Relaxed surfaces of Ni12Ga7GeAs4 (P-6m2)

Miller indices refer to the conventional cell with roughly a = 9.9 Å, c = 3.9 Å. A slab's termination, or an adsorbate's site, needn't be the most stable one. Unless it was free, the lattice is the bulk crystal's, which may come from another functional.

A (0001) slab (12 As, 21 Ga, 3 Ge and 36 Ni atoms), relaxed in r2SCAN with the first 24 atoms held:
72
Lattice="9.95 0 0 -4.975 8.617 0 0 0 23.7388" pbc="T T F"
Ni 0 1.433 10.894
Ga 2.503 1.445 10.894
Ni 4.975 1.445 10.894
Ga 7.447 1.445 10.894
Ni -1.239 3.58 10.894
Ni 1.239 3.58 10.894
Ni 3.739 3.586 10.894
Ni 6.211 3.586 10.894
Ga 0 5.745 10.894
Ga 4.975 5.727 10.894
Ni -2.494 5.754 10.894
Ni 2.494 5.754 10.894
Ni -3.734 7.9 10.894
Ni -1.255 7.9 10.894
Ni 1.255 7.9 10.894
Ni 3.734 7.9 10.894
Ge 0 0 12.845
Ga 4.975 0.007 12.845
As 0 2.904 12.845
As 4.975 2.872 12.845
Ga 2.494 4.305 12.845
Ga 7.456 4.305 12.845
As -2.46 7.165 12.845
As 2.46 7.165 12.845
Ga 2.489 1.437 6.789
Ga 7.461 1.437 6.789
Ga 0 5.745 6.763
Ga 4.975 5.743 6.789
Ni 0 1.438 7.147
Ni 4.975 1.436 7.073
Ni -1.247 3.592 7.079
Ni 1.247 3.592 7.079
Ni 3.731 3.591 7.073
Ni 6.219 3.591 7.073
Ni -2.488 5.741 7.079
Ni 2.488 5.741 7.079
Ni -3.73 7.898 7.147
Ni -1.24 7.901 7.079
Ni 1.24 7.901 7.079
Ni 3.73 7.898 7.147
As 0 2.928 8.929
As 4.975 2.872 8.911
As -2.44 7.153 8.929
As 2.44 7.153 8.929
Ge 0 0 8.976
Ga 4.975 0.013 8.952
Ga 2.499 4.302 8.952
Ga 7.451 4.302 8.952
Ni 0 1.445 14.789
Ni 4.975 1.453 14.812
Ni -1.232 3.582 14.801
Ni 1.232 3.582 14.801
Ni 3.746 3.582 14.812
Ni 6.204 3.582 14.812
Ni -2.489 5.76 14.801
Ni 2.489 5.76 14.801
Ni -3.723 7.894 14.789
Ni -1.257 7.893 14.801
Ni 1.257 7.893 14.801
Ni 3.723 7.894 14.789
Ga 2.498 1.442 14.885
Ga 7.452 1.442 14.885
Ga 0 5.745 14.881
Ga 4.975 5.732 14.885
Ga -2.476 4.315 16.743
Ga 2.476 4.315 16.743
Ga 0 8.604 16.743
Ge 0 0 16.771
As 0 2.892 16.798
As 4.975 2.872 16.816
As -2.471 7.171 16.798
As 2.471 7.171 16.798

A (10-10) slab (16 As, 28 Ga, 4 Ge and 48 Ni atoms), relaxed in r2SCAN with the first 52 atoms held:
96
Lattice="7.8071 0 0 0 9.95 0 0 0 31.214" pbc="T T F"
As 1.952 0 11.282
As 5.855 0 11.282
As 1.952 4.975 11.25
As 5.855 4.975 11.25
Ni 0 0 12.71
Ni 3.904 0 12.71
Ga 0 2.472 12.71
Ga 3.904 2.472 12.71
Ni 0 4.975 12.722
Ni 3.904 4.975 12.722
Ga 0 7.478 12.71
Ga 3.904 7.478 12.71
Ga 1.952 0 14.147
Ga 5.855 0 14.147
Ge 1.952 4.975 14.155
Ge 5.855 4.975 14.155
Ni 0 1.255 14.871
Ni 3.904 1.255 14.871
Ni 0 3.734 14.871
Ni 3.904 3.734 14.871
Ni 0 6.216 14.871
Ni 3.904 6.216 14.871
Ni 0 8.695 14.871
Ni 3.904 8.695 14.871
As 1.952 2.46 15.607
As 5.855 2.46 15.607
As 1.952 7.49 15.607
As 5.855 7.49 15.607
Ga 0 0 17.027
Ga 3.904 0 17.027
Ni 0 2.494 17.018
Ni 3.904 2.494 17.018
Ga 0 4.975 17.045
Ga 3.904 4.975 17.045
Ni 0 7.456 17.018
Ni 3.904 7.456 17.018
Ga 1.952 2.494 18.467
Ga 5.855 2.494 18.467
Ga 1.952 7.456 18.467
Ga 5.855 7.456 18.467
Ni 0 1.239 19.192
Ni 3.904 1.239 19.192
Ni 0 3.739 19.186
Ni 3.904 3.739 19.186
Ni 0 6.211 19.186
Ni 3.904 6.211 19.186
Ni 0 8.711 19.192
Ni 3.904 8.711 19.192
As 1.952 0 19.867
As 5.855 0 19.867
As 1.952 4.975 19.899
As 5.855 4.975 19.899
As 5.855 3.565 7.2
As 1.952 6.385 7.2
Ga 0 0 8.414
Ga 3.904 0 8.414
Ni 4.151 2.474 8.422
Ni 7.559 2.474 8.422
Ga 0 4.975 8.389
Ga 3.904 4.975 8.389
Ni 0.248 7.476 8.422
Ni 3.656 7.476 8.422
Ga 1.952 2.483 9.433
Ga 5.855 7.467 9.433
Ga 5.855 2.467 10.011
Ga 1.952 7.483 10.011
Ni 0.074 1.243 10.585
Ni 3.83 1.243 10.585
Ni 0.081 3.72 10.588
Ni 3.823 3.72 10.588
Ni 3.984 6.23 10.588
Ni 7.726 6.23 10.588
Ni 3.977 8.707 10.585
Ni 7.733 8.707 10.585
Ni 0 0 21.302
Ni 3.904 0 21.302
Ga 0.018 2.492 21.328
Ga 3.885 2.492 21.328
Ni 0 4.975 21.298
Ni 3.904 4.975 21.298
Ga 3.922 7.458 21.328
Ga 7.789 7.458 21.328
Ge 5.855 0.409 22.99
Ga 5.855 4.475 22.951
Ga 1.952 5.475 22.951
Ge 1.952 9.541 22.99
Ni 0.261 1.249 23.346
Ni 3.643 1.249 23.346
Ni 0.324 3.732 23.324
Ni 3.58 3.732 23.324
Ni 4.228 6.218 23.324
Ni 7.483 6.218 23.324
Ni 4.164 8.701 23.346
Ni 7.546 8.701 23.346
As 1.952 2.471 24.324
As 5.855 7.479 24.324

A (22-41) slab (20 As, 35 Ga, 5 Ge and 60 Ni atoms), relaxed in r2SCAN with the first 32 atoms held:
120
Lattice="12.6473 0 0 0.9052 12.6148 0 0 0 24.4689" pbc="T T F"
Ga 2.41 0.269 11.199
Ga 8.733 0.281 11.186
Ni 5.796 3.437 11.186
Ni 12.13 3.431 11.18
Ga 2.85 6.601 11.186
Ga 9.198 6.587 11.172
Ni 6.254 9.733 11.191
Ni 12.58 9.736 11.186
Ni 0.458 1.405 12.225
Ni 6.771 1.411 12.231
As 8.003 3.481 12.234
Ni 3.843 4.556 12.232
Ni 10.156 4.562 12.238
Ge 6.024 5.607 12.234
Ga 12.348 5.612 12.229
Ni 0.905 7.716 12.228
Ni 7.229 7.708 12.237
As 2.11 9.812 12.234
As 8.434 9.834 12.211
Ni 4.287 10.864 12.241
Ni 10.614 10.858 12.244
Ga 6.472 11.915 12.24
Ga 12.805 11.909 12.234
As 1.636 3.506 12.258
Ga 4.819 2.512 13.296
Ga 11.143 2.524 13.283
Ni 1.892 5.673 13.278
Ni 8.205 5.68 13.283
Ga 5.26 8.844 13.283
Ga 11.608 8.83 13.27
Ni 2.342 11.978 13.283
Ni 8.663 11.976 13.289
Ga 4.646 8.357 7.127
Ga 11.285 8.525 7.248
Ga 1.328 8.161 7.594
As 4.535 11.592 7.68
Ge 1.242 1.605 7.784
As 3.874 5.337 7.809
As 10.116 5.319 7.93
Ga 8.002 7.451 7.946
As 10.728 11.769 7.887
Ga 7.671 1.092 7.965
Ni 3.009 9.797 8.037
Ni 5.863 6.513 8.056
Ni 9.427 9.746 8.08
Ni 8.742 3.425 8.162
Ni 2.399 3.613 8.247
Ni 12.224 6.489 8.169
Ni 6.511 12.613 8.186
Ni 12.017 0.125 8.264
Ni 1.978 6.187 8.735
Ni 2.713 12.235 8.833
Ga 6.796 4.426 8.961
Ga 7.318 10.633 9.036
Ni 9.726 1.171 9.146
Ni 3.49 1.336 9.146
Ga 0.402 4.407 9.116
Ni 10.073 7.443 9.055
Ga 0.966 10.646 9.11
Ni 3.9 7.56 9.252
Ni 1.82 8.521 10.044
As 5.63 1.269 10.063
Ni 7.755 2.374 10.134
Ge 3.664 3.429 10.121
Ga 9.97 3.383 10.11
Ni 4.884 5.499 10.139
Ni 11.102 5.478 10.14
As 6.063 7.633 10.086
Ni 8.219 8.675 10.136
Ni 5.205 11.802 10.113
Ni 11.582 11.753 10.137
As 11.865 1.308 10.157
Ni 1.459 2.3 10.168
As 12.299 7.571 10.183
Ga 4.011 9.741 10.154
Ga 10.412 9.669 10.155
Ni 12.068 0.444 14.326
Ga 8.001 1.562 14.294
Ni 2.74 3.614 14.322
Ni 9.208 3.652 14.318
Ni 6.239 6.809 14.3
Ni 12.551 6.82 14.292
Ga 2.067 7.849 14.348
Ge 8.436 7.773 14.343
Ni 9.576 9.914 14.278
As 10.808 12.029 14.294
As 4.53 12.054 14.284
Ni 5.834 0.603 14.436
Ga 1.541 1.517 14.367
As 3.953 5.73 14.412
As 10.396 5.734 14.401
Ni 3.382 9.953 14.39
Ni 3.752 1.588 15.263
Ga 7.254 4.668 15.316
Ni 10.228 1.646 15.371
Ni 4.229 7.815 15.353
Ni 10.61 7.958 15.36
Ga 7.622 11.119 15.377
Ga 0.919 4.694 15.537
Ga 1.284 11.126 15.456
Ni 5.778 9.621 15.708
Ni 5.772 2.886 15.755
Ni 5.286 5.513 16.206
Ni 8.244 9.009 16.213
Ni 11.662 5.752 16.288
Ni 1.943 9.092 16.294
Ni 11.808 12.001 16.337
Ni 5.55 12.054 16.331
Ni 8.163 2.65 16.355
Ni 1.688 2.542 16.465
Ga 10.478 3.736 16.509
As 12.681 7.83 16.533
Ge 10.506 10.013 16.533
As 12.287 1.373 16.581
Ga 3.751 3.736 16.646
As 6.348 7.604 16.641
Ga 3.838 10.394 16.815
As 6.345 1.007 16.93
Ga 8.937 0.495 17.099
Ga 2.843 0.653 17.276

A (10-11) slab (12 As, 21 Ga, 3 Ge and 36 Ni atoms), relaxed in r2SCAN with the first 30 atoms held:
72
Lattice="9.95 0 0 4.975 9.4599 0 0 0 24.0582" pbc="T T F"
As 9.95 5.062 9.944
As 4.975 5.033 9.957
Ni 7.456 8.462 10.546
Ga 9.95 8.454 10.549
Ni 12.444 8.462 10.546
Ga 4.975 8.438 10.557
Ga 4.975 2.423 11.139
Ge 9.95 2.416 11.142
Ni 3.739 6.488 11.44
Ni 6.211 6.488 11.44
Ni 8.711 6.483 11.443
Ni 11.189 6.483 11.443
As 2.515 1.093 11.741
As 7.435 1.093 11.741
Ga 2.503 4.538 12.324
Ni 4.975 4.538 12.324
Ga 7.447 4.538 12.324
Ni 9.95 4.527 12.328
Ga 7.456 7.948 12.921
Ga 12.444 7.948 12.921
Ni 3.72 2.569 13.216
Ni 6.23 2.569 13.216
Ni 8.709 2.569 13.216
Ni 11.191 2.569 13.216
As 4.975 6.643 13.512
As 9.95 6.672 13.499
Ni 2.481 0.613 14.101
Ga 4.975 0.605 14.105
Ni 7.469 0.613 14.101
Ga 9.95 0.589 14.112
Ga 4.975 6.574 6.924
Ga 9.95 6.563 6.927
Ni 7.462 6.904 7.183
Ni 12.438 6.904 7.183
Ga 4.975 0.925 7.498
Ge 9.95 0.992 7.545
Ni 3.717 4.875 8.004
Ni 6.233 4.875 8.004
Ni 8.685 4.863 7.998
Ni 11.215 4.863 7.998
As 7.44 8.97 8.136
As 12.46 8.97 8.136
Ga 2.504 2.868 8.566
Ga 7.446 2.868 8.566
Ni 4.975 2.917 8.802
Ni 9.95 2.934 8.861
Ga 7.464 6.346 9.407
Ga 12.436 6.346 9.407
Ni 3.718 0.927 9.649
Ni 6.232 0.927 9.649
Ni 1.245 0.94 9.68
Ni 8.705 0.94 9.68
Ga 4.975 4.045 14.621
Ge 9.95 4.031 14.596
Ni 6.208 8.124 14.965
Ni 8.715 8.132 14.967
Ni 11.185 8.132 14.967
Ni 13.692 8.124 14.965
As 2.571 2.523 15.586
As 7.379 2.523 15.586
Ni 4.975 6.245 15.944
Ni 9.95 6.224 15.895
Ga 7.461 6.243 16.04
Ga 12.439 6.243 16.04
Ni 8.677 4.222 16.396
Ni 11.224 4.222 16.396
Ga 2.478 0.035 16.522
Ga 7.472 0.035 16.522
Ni 3.731 4.262 16.504
Ni 6.219 4.262 16.504
As 9.95 8.232 17.066
As 4.975 8.269 17.078
